Relaxed structures from a DFT study of an adatom of O on free-standing monolayer TiS3

They can include metastable forms and reference structures, such as a clean host or a free molecule. Learned potentials proposed many of the starting structures, and made any amorphous part.

A slab (OS144Ti48, charge +2), relaxed in HSE06:
193
Lattice="20.373 0 0 0 20.0266 0 0 0 22" pbc="T T F"
S 3.408 1.526 7.026
S 6.795 1.5 7.047
S 10.182 1.5 7.046
S 13.568 1.523 7.027
S 6.797 3.525 7.047
S 10.18 3.524 7.047
S 3.396 18.479 7.041
S 13.569 18.472 7.034
S 0.004 1.49 7.062
S 16.973 1.488 7.063
S 3.405 3.548 7.057
S 13.574 3.545 7.057
S 16.983 3.511 7.073
S 20.367 3.512 7.072
S 3.385 6.507 7.094
S 6.786 6.503 7.084
S 10.19 6.502 7.085
S 13.592 6.503 7.097
S 16.98 6.492 7.113
S 20.368 6.493 7.112
S 3.383 8.528 7.106
S 6.787 8.525 7.088
S 10.191 8.524 7.088
S 13.594 8.525 7.106
S 16.983 8.514 7.119
S 20.365 8.515 7.119
S 3.378 11.484 7.112
S 6.782 11.485 7.093
S 10.187 11.483 7.092
S 13.592 11.48 7.112
S 16.982 11.49 7.123
S 20.363 11.492 7.124
S 3.38 13.505 7.103
S 6.783 13.507 7.092
S 10.188 13.505 7.091
S 13.591 13.501 7.1
S 16.98 13.512 7.119
S 20.364 13.514 7.12
S 3.391 16.457 7.076
S 6.788 16.477 7.055
S 10.176 16.476 7.053
S 13.573 16.45 7.07
S 16.981 16.488 7.088
S 20.363 16.492 7.094
S -0.001 18.515 7.076
S 6.788 18.502 7.052
S 10.179 18.5 7.051
S 16.967 18.511 7.073
Ti 1.725 2.522 8.526
Ti 5.114 2.52 8.532
Ti 8.489 2.51 8.534
Ti 11.863 2.519 8.532
Ti 15.255 2.517 8.528
Ti 1.713 17.487 8.548
Ti 5.106 17.485 8.541
Ti 8.484 17.493 8.539
Ti 11.861 17.481 8.538
Ti 15.252 17.478 8.541
Ti 18.675 2.485 8.551
Ti 1.694 7.506 8.593
Ti 5.093 7.512 8.573
Ti 8.488 7.511 8.567
Ti 11.883 7.511 8.574
Ti 15.282 7.505 8.595
Ti 18.674 7.497 8.601
Ti 1.689 12.502 8.601
Ti 5.088 12.498 8.58
Ti 8.485 12.496 8.572
Ti 11.882 12.495 8.579
Ti 15.281 12.5 8.599
Ti 18.672 12.506 8.61
Ti 18.67 17.522 8.562
S 1.84 20.023 9.316
S 15.123 20.015 9.306
S 5.11 20.017 9.409
S 8.487 20.016 9.415
S 11.862 20.015 9.407
S 1.7 4.985 9.466
S 5.098 5.001 9.454
S 8.489 4.999 9.45
S 11.881 4.999 9.455
S 15.279 4.981 9.469
S 18.674 4.967 9.488
S 1.688 10 9.502
S 5.087 10.003 9.485
S 8.487 10.002 9.477
S 11.886 10.001 9.485
S 15.286 9.998 9.502
S 18.673 9.999 9.509
S 1.686 15.027 9.487
S 5.09 15.007 9.467
S 8.484 15.006 9.459
S 11.878 15.004 9.464
S 15.281 15.021 9.483
S 18.672 15.041 9.5
S 18.667 20.012 9.484
S 0.012 2.457 10.313
S 3.415 2.494 10.296
S 6.796 2.493 10.299
S 10.181 2.491 10.299
S 13.562 2.491 10.296
S 16.966 2.451 10.315
S 3.398 7.493 10.341
S 6.792 7.499 10.33
S 10.184 7.498 10.331
S 13.578 7.491 10.343
S 3.393 12.512 10.348
S 6.789 12.506 10.336
S 10.182 12.505 10.335
S 13.577 12.509 10.347
S 3.41 17.519 10.308
S 6.792 17.515 10.305
S 10.176 17.513 10.304
S 13.558 17.514 10.303
S 16.969 17.557 10.335
S 20.365 17.564 10.344
S 16.982 7.476 10.367
S 20.367 7.477 10.366
S 16.978 12.52 10.371
S 20.365 12.521 10.372
Ti 16.677 20.016 10.937
Ti 0.284 0.004 10.955
Ti 0.028 4.978 11.228
Ti 3.417 4.998 11.219
Ti 6.799 5.003 11.214
Ti 10.179 5.002 11.214
Ti 13.562 4.994 11.222
Ti 16.948 4.974 11.232
Ti 6.791 10.003 11.239
Ti 10.183 10.002 11.239
Ti 3.401 15.009 11.234
Ti 6.792 15.003 11.223
Ti 10.177 15.002 11.222
Ti 13.568 15.006 11.231
Ti 3.501 20.02 11.179
Ti 6.816 20.016 11.185
Ti 10.158 20.015 11.185
Ti 13.471 20.017 11.18
Ti -0.002 10.002 11.268
Ti 3.396 10.002 11.251
Ti 13.577 10.001 11.252
Ti 16.975 10.001 11.268
Ti -0.001 15.025 11.261
Ti 16.968 15.023 11.258
S 1.694 1.005 12.63
S 15.284 1.005 12.597
S 18.688 3.849 12.601
S 1.695 19.008 12.603
S 15.273 19.011 12.609
S 5.117 1.007 12.678
S 8.488 1.003 12.674
S 11.86 1.003 12.68
S 1.712 3.977 12.721
S 5.103 3.982 12.699
S 8.489 3.983 12.697
S 11.875 3.979 12.7
S 15.27 3.979 12.731
S 1.712 6 12.7
S 5.101 6.005 12.705
S 8.489 6.007 12.702
S 11.876 6.002 12.707
S 15.263 6.001 12.696
S 1.7 8.99 12.744
S 5.096 8.991 12.728
S 8.486 8.99 12.723
S 11.877 8.989 12.728
S 15.273 8.992 12.747
S 18.674 8.973 12.735
S 1.702 11.013 12.742
S 5.096 11.014 12.728
S 8.487 11.013 12.723
S 11.877 11.012 12.729
S 15.271 11.014 12.739
S 1.702 14.006 12.722
S 5.095 14.001 12.716
S 8.484 13.998 12.71
S 11.874 14 12.714
S 15.265 14.007 12.722
S 1.705 16.028 12.739
S 5.098 16.024 12.708
S 8.485 16.021 12.704
S 11.872 16.023 12.707
S 15.263 16.029 12.732
S 18.669 16.107 12.69
S 5.112 19.005 12.679
S 8.484 19.003 12.675
S 11.854 19.002 12.678
S 18.697 20.001 12.74
S 18.672 5.865 12.819
S 18.673 10.999 12.762
S 18.669 14.081 12.785
S 18.805 1.286 14.215
O 17.584 1.362 14.974

A slab (OS144Ti48, charge +1, net moment 1 μB), relaxed in HSE06:
193
Lattice="20.373 0 0 0 20.0266 0 0 0 22" pbc="T T F"
S -0.002 1.477 7.594
S 3.402 1.484 7.579
S 6.793 1.482 7.582
S 10.185 1.482 7.582
S 13.576 1.484 7.579
S 16.979 1.477 7.594
S 3.398 3.508 7.58
S 6.792 3.506 7.581
S 10.185 3.506 7.581
S 13.579 3.508 7.58
S 16.983 3.5 7.59
S 20.368 3.5 7.59
S 0.001 6.488 7.574
S 3.4 6.49 7.575
S 6.793 6.491 7.579
S 10.185 6.491 7.579
S 13.578 6.49 7.575
S 16.976 6.488 7.574
S 0 8.512 7.574
S 3.398 8.514 7.575
S 6.792 8.515 7.578
S 10.185 8.515 7.578
S 13.579 8.514 7.575
S 16.977 8.512 7.574
S 0 11.499 7.576
S 3.399 11.497 7.581
S 6.792 11.498 7.584
S 10.186 11.498 7.584
S 13.579 11.497 7.582
S 16.977 11.499 7.577
S 0 13.523 7.584
S 3.399 13.521 7.581
S 6.792 13.522 7.586
S 10.186 13.522 7.586
S 13.579 13.521 7.581
S 16.978 13.523 7.584
S 3.389 16.498 7.603
S 6.788 16.5 7.59
S 10.189 16.5 7.59
S 13.589 16.498 7.603
S 16.982 16.506 7.613
S 20.368 16.505 7.613
S 3.391 18.521 7.596
S 6.789 18.524 7.592
S 10.189 18.524 7.592
S 13.588 18.521 7.596
S 16.981 18.529 7.617
S 20.37 18.529 7.617
Ti 1.706 2.499 9.064
Ti 5.097 2.497 9.066
Ti 8.489 2.495 9.067
Ti 11.881 2.497 9.066
Ti 15.272 2.499 9.064
Ti 18.675 2.489 9.085
Ti 1.7 7.501 9.057
Ti 5.095 7.503 9.062
Ti 8.489 7.503 9.064
Ti 11.883 7.503 9.062
Ti 15.277 7.501 9.057
Ti 18.675 7.5 9.058
Ti 1.7 12.506 9.063
Ti 5.094 12.509 9.068
Ti 8.489 12.508 9.069
Ti 11.884 12.509 9.069
Ti 15.278 12.506 9.063
Ti 18.675 12.506 9.066
Ti 1.697 17.509 9.092
Ti 5.092 17.511 9.078
Ti 8.489 17.511 9.073
Ti 11.886 17.511 9.078
Ti 15.281 17.51 9.092
Ti 18.675 17.518 9.105
S 1.701 5.002 9.964
S 5.096 4.999 9.965
S 8.489 4.998 9.966
S 11.882 4.999 9.965
S 15.277 5.002 9.964
S 18.675 4.995 9.968
S 1.699 10.001 9.962
S 5.095 10.005 9.965
S 8.489 10.004 9.967
S 11.883 10.004 9.965
S 15.278 10.001 9.962
S 18.675 10.004 9.961
S 1.696 15.006 9.982
S 5.093 15.01 9.977
S 8.489 15.01 9.974
S 11.885 15.01 9.977
S 15.281 15.006 9.982
S 18.675 15.018 9.987
S 1.722 20.022 9.97
S 5.096 20.017 9.973
S 8.489 20.016 9.969
S 11.881 20.017 9.973
S 15.255 20.022 9.971
S 18.675 20.011 10.014
S 0.018 2.509 10.824
S 3.403 2.499 10.822
S 6.793 2.495 10.822
S 10.185 2.495 10.822
S 13.575 2.499 10.822
S 16.96 2.508 10.824
S 0.003 7.501 10.81
S 3.397 7.502 10.815
S 6.791 7.502 10.818
S 10.186 7.501 10.818
S 13.581 7.502 10.815
S 16.975 7.501 10.81
S 0.006 12.497 10.814
S 3.395 12.505 10.822
S 6.791 12.506 10.824
S 10.187 12.506 10.824
S 13.583 12.505 10.822
S 16.972 12.497 10.814
S 3.4 17.514 10.84
S 6.793 17.512 10.829
S 10.185 17.512 10.829
S 13.578 17.515 10.84
S 0.006 17.517 10.857
S 16.971 17.518 10.858
Ti 0.068 0.044 11.728
Ti 16.91 0.044 11.727
Ti 0.001 5.008 11.723
Ti 3.397 5.004 11.719
Ti 6.792 5 11.721
Ti 10.186 5 11.721
Ti 13.58 5.004 11.719
Ti 16.976 5.008 11.723
Ti 0 9.999 11.717
Ti 3.395 10.002 11.719
Ti 6.791 10.004 11.722
Ti 10.187 10.004 11.722
Ti 13.583 10.002 11.719
Ti 16.978 9.999 11.717
Ti 3.393 15.003 11.734
Ti 6.791 15.007 11.73
Ti 10.187 15.007 11.73
Ti 13.584 15.003 11.735
Ti 16.982 14.99 11.745
Ti 20.369 14.99 11.745
Ti 3.414 20.018 11.736
Ti 6.796 20.012 11.726
Ti 10.182 20.012 11.726
Ti 13.564 20.018 11.736
S 18.675 13.889 13.124
S 18.675 19.098 13.144
S 1.757 1.035 13.221
S 5.118 1.005 13.21
S 8.489 1.002 13.206
S 11.86 1.005 13.21
S 15.221 1.034 13.221
S 18.676 1.099 13.182
S 1.696 4.001 13.21
S 5.091 3.99 13.205
S 8.489 3.988 13.206
S 11.886 3.99 13.205
S 15.281 4.001 13.21
S 18.675 4.004 13.216
S 1.703 6.024 13.199
S 5.096 6.014 13.204
S 8.489 6.012 13.205
S 11.882 6.014 13.204
S 15.275 6.024 13.2
S 18.676 6.029 13.196
S 1.696 8.994 13.208
S 5.092 8.991 13.204
S 8.489 8.991 13.206
S 11.885 8.991 13.204
S 15.282 8.994 13.208
S 18.675 8.961 13.175
S 1.698 11.018 13.194
S 5.092 11.014 13.205
S 8.489 11.015 13.206
S 11.886 11.014 13.205
S 15.28 11.017 13.194
S 18.676 10.983 13.233
S 1.698 13.995 13.236
S 5.095 13.994 13.216
S 8.489 13.995 13.214
S 11.882 13.994 13.216
S 15.279 13.995 13.236
S 1.704 16.019 13.209
S 5.096 16.017 13.215
S 8.489 16.019 13.213
S 11.882 16.017 13.215
S 15.274 16.019 13.21
S 1.677 19.037 13.239
S 5.092 19.007 13.223
S 8.489 19.005 13.216
S 11.886 19.007 13.223
S 15.301 19.036 13.238
S 18.676 15.898 13.323
O 18.676 18.386 14.426

A slab (OS144Ti48, charge +1, net moment 1 μB), relaxed in HSE06:
193
Lattice="20.373 0 0 0 20.0266 0 0 0 22" pbc="T T F"
S 0.006 1.497 6.942
S 3.404 1.522 6.929
S 6.794 1.504 6.946
S 10.185 1.505 6.945
S 13.575 1.523 6.929
S 16.972 1.498 6.942
S 6.794 3.529 6.946
S 10.184 3.53 6.946
S 0 16.501 6.948
S 3.406 16.479 6.947
S 6.797 16.498 6.943
S 10.182 16.498 6.943
S 13.573 16.479 6.947
S 16.979 16.501 6.949
S 0.009 18.526 6.937
S 3.408 18.502 6.922
S 6.796 18.522 6.941
S 10.183 18.523 6.942
S 13.571 18.502 6.922
S 16.97 18.525 6.936
S 3.4 3.545 6.955
S 13.579 3.546 6.954
S 16.982 3.522 6.962
S 20.37 3.521 6.963
S 3.388 6.507 6.976
S 6.788 6.506 6.97
S 10.19 6.507 6.969
S 13.591 6.508 6.976
S 16.982 6.501 6.986
S 20.37 6.5 6.986
S 3.386 8.53 6.983
S 6.788 8.53 6.97
S 10.191 8.53 6.97
S 13.593 8.531 6.983
S 16.983 8.524 6.991
S 20.369 8.523 6.992
S 3.387 11.495 6.982
S 6.788 11.497 6.969
S 10.19 11.498 6.969
S 13.591 11.495 6.982
S 16.982 11.501 6.989
S 20.369 11.501 6.989
S 3.388 13.517 6.973
S 6.788 13.521 6.968
S 10.19 13.521 6.968
S 13.591 13.518 6.973
S 16.982 13.524 6.983
S 20.37 13.524 6.984
Ti 1.713 2.516 8.425
Ti 5.106 2.519 8.431
Ti 8.49 2.515 8.433
Ti 11.873 2.52 8.43
Ti 15.265 2.518 8.424
Ti 18.675 2.487 8.431
Ti 1.715 17.502 8.417
Ti 5.107 17.505 8.427
Ti 8.49 17.513 8.431
Ti 11.872 17.506 8.427
Ti 15.263 17.502 8.417
Ti 18.675 17.531 8.422
Ti 1.694 7.511 8.472
Ti 5.092 7.516 8.457
Ti 8.489 7.517 8.452
Ti 11.887 7.517 8.457
Ti 15.285 7.512 8.471
Ti 18.676 7.508 8.477
Ti 1.694 12.514 8.469
Ti 5.092 12.51 8.455
Ti 8.489 12.511 8.451
Ti 11.887 12.511 8.455
Ti 15.285 12.515 8.469
Ti 18.676 12.517 8.474
S 1.805 0.001 9.229
S 15.174 0 9.225
S 5.109 0.001 9.309
S 8.49 0.002 9.316
S 11.871 0.001 9.308
S 5.095 5.008 9.344
S 8.489 5.009 9.34
S 11.884 5.009 9.344
S 1.695 15.032 9.349
S 5.096 15.019 9.341
S 8.489 15.019 9.339
S 11.883 15.019 9.341
S 15.284 15.031 9.349
S 18.674 20.019 9.322
S 1.694 4.993 9.355
S 15.285 4.994 9.354
S 18.676 4.979 9.363
S 1.692 10.013 9.37
S 5.09 10.013 9.359
S 8.489 10.014 9.353
S 11.888 10.014 9.359
S 15.287 10.013 9.37
S 18.676 10.012 9.374
S 18.675 15.047 9.356
S 3.403 2.499 10.191
S 6.794 2.504 10.193
S 10.185 2.504 10.193
S 13.575 2.501 10.19
S 16.982 2.464 10.207
S 20.368 2.464 10.206
S 3.396 7.505 10.221
S 6.792 7.51 10.212
S 10.187 7.511 10.212
S 13.582 7.505 10.22
S 16.982 7.495 10.236
S 20.369 7.494 10.237
S 3.396 12.522 10.218
S 6.792 12.517 10.211
S 10.187 12.517 10.211
S 13.582 12.522 10.219
S 16.982 12.531 10.234
S 20.369 12.532 10.233
S 3.406 17.528 10.183
S 6.794 17.526 10.191
S 10.184 17.526 10.191
S 13.573 17.527 10.183
S 0.002 17.557 10.19
S 16.976 17.557 10.192
Ti 0.196 0.008 10.896
Ti 16.773 0.007 10.897
Ti 3.459 0.012 11.069
Ti 6.807 0.006 11.079
Ti 10.174 0.006 11.079
Ti 13.522 0.01 11.072
Ti 0.002 4.985 11.121
Ti 3.402 5.006 11.105
Ti 6.795 5.012 11.1
Ti 10.185 5.012 11.1
Ti 13.577 5.006 11.106
Ti 16.975 4.985 11.122
Ti -0.001 10.015 11.131
Ti 3.396 10.014 11.121
Ti 6.792 10.015 11.113
Ti 10.187 10.014 11.113
Ti 13.583 10.014 11.121
Ti 16.979 10.015 11.131
Ti -0.001 15.047 11.117
Ti 3.4 15.024 11.102
Ti 6.794 15.018 11.099
Ti 10.185 15.017 11.099
Ti 13.579 15.024 11.102
Ti 16.978 15.047 11.118
S 1.64 1.008 12.537
S 15.327 1.012 12.522
S 1.718 19.012 12.494
S 15.265 19.019 12.502
S 18.687 19.739 12.5
S 5.09 1.016 12.574
S 8.489 1.016 12.571
S 11.886 1.016 12.574
S 18.675 3.901 12.551
S 1.711 3.983 12.602
S 5.101 3.993 12.585
S 8.49 3.996 12.584
S 11.878 3.992 12.584
S 15.269 3.986 12.607
S 1.699 6.007 12.592
S 5.095 6.016 12.59
S 8.489 6.02 12.588
S 11.884 6.016 12.591
S 15.278 6.01 12.588
S 1.701 9.002 12.61
S 5.097 9.003 12.601
S 8.489 9.003 12.598
S 11.882 9.002 12.601
S 15.278 9.003 12.612
S 18.676 9 12.612
S 1.702 11.026 12.611
S 5.097 11.027 12.6
S 8.489 11.027 12.597
S 11.882 11.026 12.601
S 15.277 11.027 12.609
S 18.676 11.027 12.616
S 1.699 14.02 12.582
S 5.094 14.013 12.587
S 8.489 14.01 12.586
S 11.884 14.013 12.587
S 15.279 14.022 12.586
S 18.676 14.099 12.638
S 1.705 16.043 12.604
S 5.098 16.037 12.583
S 8.489 16.034 12.583
S 11.88 16.037 12.583
S 15.273 16.045 12.601
S 18.676 16.128 12.556
S 5.112 19.016 12.559
S 8.491 19.016 12.564
S 11.868 19.016 12.561
S 18.675 5.927 12.652
S 18.784 0.647 14.375
O 17.515 0.443 15.078

A slab (OS144Ti48, charge +1, net moment 1 μB), relaxed in HSE06:
193
Lattice="20.373 0 0 0 20.0266 0 0 0 22" pbc="T T F"
S 0.004 1.497 6.95
S 3.406 1.527 6.923
S 6.795 1.506 6.94
S 10.183 1.506 6.94
S 13.572 1.526 6.923
S 16.973 1.498 6.949
S 6.796 3.531 6.942
S 10.182 3.531 6.941
S 13.575 3.55 6.95
S 6.795 16.495 6.941
S 10.182 16.495 6.941
S 0.003 18.53 6.95
S 3.406 18.499 6.922
S 6.795 18.52 6.94
S 10.183 18.52 6.94
S 13.572 18.499 6.922
S 16.974 18.529 6.949
S 3.403 3.55 6.951
S 16.982 3.522 6.962
S 20.368 3.521 6.962
S 3.386 6.509 6.98
S 6.788 6.507 6.972
S 10.19 6.507 6.972
S 13.591 6.509 6.98
S 16.982 6.501 6.992
S 20.369 6.501 6.992
S 3.385 8.532 6.989
S 6.787 8.53 6.974
S 10.19 8.53 6.974
S 13.593 8.532 6.988
S 16.983 8.524 6.997
S 20.368 8.524 6.997
S 3.385 11.494 6.989
S 6.787 11.495 6.973
S 10.191 11.495 6.973
S 13.593 11.494 6.988
S 16.983 11.503 6.997
S 20.368 11.503 6.997
S 3.387 13.517 6.979
S 6.788 13.519 6.972
S 10.19 13.519 6.972
S 13.591 13.517 6.979
S 16.982 13.526 6.992
S 20.369 13.526 6.992
S 3.402 16.476 6.951
S 13.575 16.476 6.95
S 16.983 16.505 6.963
S 20.367 16.506 6.962
Ti 1.716 2.524 8.422
Ti 5.107 2.523 8.427
Ti 8.489 2.516 8.429
Ti 11.871 2.522 8.426
Ti 15.261 2.523 8.422
Ti 18.675 2.492 8.441
Ti 1.716 17.503 8.421
Ti 5.107 17.504 8.426
Ti 8.489 17.51 8.428
Ti 11.871 17.504 8.426
Ti 15.261 17.503 8.421
Ti 18.674 17.537 8.442
Ti 1.693 7.511 8.477
Ti 5.092 7.517 8.46
Ti 8.489 7.517 8.455
Ti 11.886 7.517 8.46
Ti 15.285 7.511 8.477
Ti 18.675 7.508 8.483
Ti 1.693 12.515 8.477
Ti 5.092 12.509 8.46
Ti 8.489 12.508 8.455
Ti 11.886 12.509 8.46
Ti 15.285 12.515 8.477
Ti 18.675 12.519 8.483
S 1.814 -0.001 9.224
S 15.166 20.024 9.222
S 5.11 0 9.304
S 8.489 -0.001 9.31
S 11.868 -0.001 9.303
S 5.095 5.009 9.345
S 8.489 5.009 9.341
S 11.883 5.009 9.344
S 5.095 15.017 9.344
S 8.489 15.016 9.34
S 11.883 15.017 9.344
S 18.673 0.004 9.354
S 1.694 4.995 9.357
S 15.283 4.995 9.356
S 18.675 4.977 9.368
S 1.691 10.013 9.376
S 5.09 10.013 9.364
S 8.489 10.013 9.358
S 11.888 10.013 9.364
S 15.287 10.013 9.376
S 18.675 10.013 9.38
S 1.694 15.031 9.356
S 15.284 15.031 9.356
S 18.675 15.05 9.368
S 0.008 2.468 10.202
S 3.41 2.5 10.187
S 6.795 2.502 10.19
S 10.183 2.502 10.189
S 13.568 2.5 10.186
S 16.968 2.469 10.203
S 3.396 7.505 10.225
S 6.792 7.51 10.215
S 10.186 7.51 10.215
S 13.581 7.505 10.225
S 16.982 7.494 10.242
S 20.368 7.494 10.243
S 3.396 12.521 10.225
S 6.792 12.516 10.215
S 10.186 12.516 10.215
S 13.581 12.521 10.225
S 16.982 12.533 10.242
S 20.368 12.533 10.242
S 3.409 17.526 10.187
S 6.795 17.523 10.189
S 10.183 17.523 10.189
S 13.569 17.525 10.187
S 0.008 17.559 10.202
S 16.968 17.559 10.204
Ti 16.747 0.001 10.904
Ti 0.224 20.023 10.897
Ti 3.469 -0.002 11.07
Ti 6.81 -0.001 11.074
Ti 10.171 -0.001 11.074
Ti 0.001 4.978 11.126
Ti 3.401 5.004 11.107
Ti 6.795 5.01 11.101
Ti 10.184 5.01 11.101
Ti 13.577 5.004 11.107
Ti 16.975 4.978 11.126
Ti -0.001 10.013 11.137
Ti 3.396 10.013 11.126
Ti 6.792 10.013 11.117
Ti 10.186 10.013 11.117
Ti 13.582 10.013 11.126
Ti 16.979 10.013 11.137
Ti 0.001 15.048 11.125
Ti 3.402 15.022 11.106
Ti 6.795 15.015 11.1
Ti 10.184 15.015 11.1
Ti 13.576 15.022 11.106
Ti 16.975 15.049 11.125
Ti 13.511 20.024 11.071
S 18.679 0.024 12.451
S 1.701 1.013 12.513
S 15.27 1.013 12.513
S 1.694 19.014 12.522
S 15.281 19.018 12.521
S 5.11 1.013 12.565
S 8.489 1.012 12.563
S 11.867 1.013 12.564
S 18.676 3.888 12.555
S 1.709 3.982 12.609
S 5.1 3.99 12.585
S 8.489 3.992 12.584
S 11.878 3.989 12.585
S 15.269 3.984 12.611
S 1.701 6.006 12.591
S 5.096 6.013 12.592
S 8.489 6.016 12.589
S 11.882 6.013 12.592
S 15.276 6.007 12.59
S 1.701 9.001 12.617
S 5.097 9.001 12.606
S 8.489 9.001 12.602
S 11.881 9.001 12.606
S 15.276 9.002 12.617
S 18.675 9 12.621
S 1.701 11.025 12.616
S 5.097 11.025 12.606
S 8.489 11.025 12.602
S 11.881 11.025 12.606
S 15.276 11.026 12.616
S 18.675 11.027 12.62
S 1.701 14.021 12.592
S 5.096 14.012 12.591
S 8.489 14.009 12.589
S 11.882 14.012 12.591
S 15.277 14.021 12.592
S 1.71 16.044 12.607
S 5.101 16.036 12.585
S 8.489 16.033 12.583
S 11.877 16.036 12.585
S 15.268 16.045 12.608
S 18.676 16.139 12.553
S 5.108 19.012 12.566
S 8.489 19.013 12.564
S 11.869 19.012 12.566
S 18.675 5.916 12.656
S 18.675 14.112 12.656
S 18.745 19.881 14.537
O 17.392 0.009 15.078

A slab (OS144Ti48), relaxed in HSE06:
193
Lattice="20.373 0 0 0 20.0266 0 0 0 22" pbc="T T F"
S 3.411 18.486 7.233
S 3.387 1.498 7.272
S 6.788 1.486 7.271
S 10.189 1.486 7.273
S 13.593 1.481 7.302
S 16.969 1.478 7.311
S 20.369 1.484 7.291
S 3.389 3.522 7.288
S 6.793 3.512 7.273
S 10.192 3.511 7.28
S 13.594 3.506 7.301
S 16.97 3.504 7.311
S 20.363 3.509 7.307
S 0.004 6.484 7.301
S 3.399 6.485 7.294
S 6.798 6.485 7.29
S 10.198 6.485 7.292
S 13.595 6.483 7.3
S 16.988 6.481 7.307
S 0.003 8.509 7.304
S 3.396 8.51 7.296
S 6.796 8.51 7.29
S 10.197 8.51 7.293
S 13.595 8.508 7.299
S 16.987 8.506 7.303
S 0 11.487 7.293
S 3.396 11.477 7.291
S 6.797 11.481 7.283
S 10.196 11.485 7.286
S 13.592 11.488 7.292
S 16.983 11.489 7.297
S 0.004 13.512 7.29
S 3.399 13.501 7.28
S 6.796 13.506 7.282
S 10.194 13.509 7.284
S 13.591 13.513 7.289
S 16.985 13.514 7.29
S 3.403 16.461 7.26
S 6.799 16.484 7.259
S 10.191 16.489 7.269
S 13.585 16.496 7.281
S 16.972 16.498 7.288
S 20.356 16.492 7.266
S 0.001 18.516 7.266
S 6.801 18.509 7.261
S 10.192 18.515 7.269
S 13.586 18.521 7.282
S 16.977 18.524 7.279
Ti 1.71 17.482 8.728
Ti 5.106 17.489 8.743
Ti 1.696 2.497 8.771
Ti 5.099 2.499 8.76
Ti 8.493 2.495 8.759
Ti 11.884 2.494 8.77
Ti 15.278 2.486 8.806
Ti 18.661 2.482 8.783
Ti 1.701 7.497 8.785
Ti 5.099 7.497 8.777
Ti 8.498 7.497 8.775
Ti 11.895 7.497 8.782
Ti 15.289 7.496 8.791
Ti 18.681 7.496 8.794
Ti 1.7 12.499 8.775
Ti 5.099 12.495 8.769
Ti 8.496 12.497 8.769
Ti 11.893 12.501 8.774
Ti 15.287 12.506 8.781
Ti 18.678 12.505 8.781
Ti 8.496 17.5 8.753
Ti 11.887 17.506 8.761
Ti 15.281 17.513 8.776
Ti 18.662 17.52 8.767
S 1.792 19.991 9.562
S 5.1 20.01 9.632
S 8.476 20.011 9.641
S 11.855 20.012 9.647
S 18.66 0.014 9.662
S 1.697 4.986 9.683
S 5.098 4.994 9.668
S 8.496 4.994 9.665
S 11.894 4.995 9.675
S 15.292 4.99 9.692
S 18.685 4.986 9.694
S 1.701 10 9.677
S 5.098 9.997 9.672
S 8.496 9.997 9.67
S 11.893 10 9.674
S 15.288 10.002 9.678
S 18.682 10.002 9.681
S 1.698 15.006 9.658
S 5.099 14.999 9.653
S 8.493 15.001 9.656
S 11.888 15.003 9.661
S 15.285 15.01 9.668
S 18.681 15.02 9.667
S 15.253 19.999 9.675
S 3.401 2.485 10.52
S 6.793 2.49 10.516
S 10.183 2.49 10.521
S 13.572 2.491 10.537
S 0.009 7.497 10.546
S 3.403 7.494 10.536
S 6.798 7.495 10.531
S 10.193 7.496 10.534
S 13.589 7.497 10.542
S 16.985 7.5 10.548
S 0.004 12.511 10.535
S 3.401 12.504 10.526
S 6.796 12.5 10.524
S 10.191 12.501 10.527
S 13.588 12.506 10.533
S 16.984 12.513 10.537
S 0.009 17.52 10.5
S 3.403 17.502 10.495
S 6.791 17.504 10.505
S 10.182 17.504 10.513
S 13.576 17.504 10.524
S 16.979 17.52 10.538
S 16.992 2.491 10.574
S 20.36 2.457 10.558
Ti 0.157 19.997 11.217
Ti 3.405 4.995 11.428
Ti 6.802 4.994 11.421
Ti 10.196 4.991 11.425
Ti 13.592 4.99 11.44
Ti 0.004 10.008 11.437
Ti 3.401 10.002 11.429
Ti 6.798 9.999 11.426
Ti 10.194 10 11.427
Ti 13.589 10.004 11.432
Ti 16.984 10.009 11.436
Ti -0.001 15.019 11.427
Ti 3.399 15.007 11.41
Ti 6.796 15.004 11.411
Ti 10.191 15.005 11.415
Ti 13.586 15.012 11.422
Ti 16.982 15.036 11.428
Ti 3.442 20.022 11.391
Ti 6.801 20.017 11.397
Ti 10.178 20.006 11.405
Ti 13.558 19.994 11.407
Ti 16.925 0.021 11.487
Ti 0.006 5.002 11.453
Ti 16.989 4.99 11.457
S 1.762 18.992 12.824
S 18.786 19.229 12.844
S 1.58 0.977 12.853
S 5.053 0.995 12.906
S 8.447 0.995 12.894
S 11.809 0.99 12.894
S 15.099 1.018 12.885
S 1.728 3.979 12.922
S 5.112 3.977 12.905
S 8.5 3.977 12.908
S 11.893 3.977 12.918
S 15.296 3.988 12.947
S 1.709 6.004 12.929
S 5.101 6.001 12.914
S 8.491 6.002 12.91
S 11.883 6.002 12.918
S 15.279 6.013 12.921
S 18.68 6.028 12.915
S 1.707 8.991 12.916
S 5.101 8.988 12.913
S 8.495 8.988 12.913
S 11.89 8.99 12.915
S 15.287 9.001 12.926
S 18.683 9.01 12.936
S 1.706 11.016 12.921
S 5.101 11.013 12.913
S 8.494 11.013 12.912
S 11.887 11.015 12.916
S 15.283 11.026 12.914
S 18.681 11.035 12.91
S 1.709 13.998 12.896
S 5.099 13.996 12.897
S 8.492 13.995 12.901
S 11.889 13.997 12.905
S 15.292 14.02 12.918
S 18.685 14.041 12.923
S 1.701 16.023 12.911
S 5.093 16.02 12.896
S 8.486 16.02 12.898
S 11.878 16.021 12.904
S 15.27 16.045 12.898
S 18.677 16.07 12.899
S 5.126 18.997 12.874
S 8.492 18.998 12.889
S 11.878 18.994 12.904
S 18.712 3.999 12.958
S 15.291 19.037 12.979
S 18.12 1.076 13.465
O 17.428 1.026 14.767
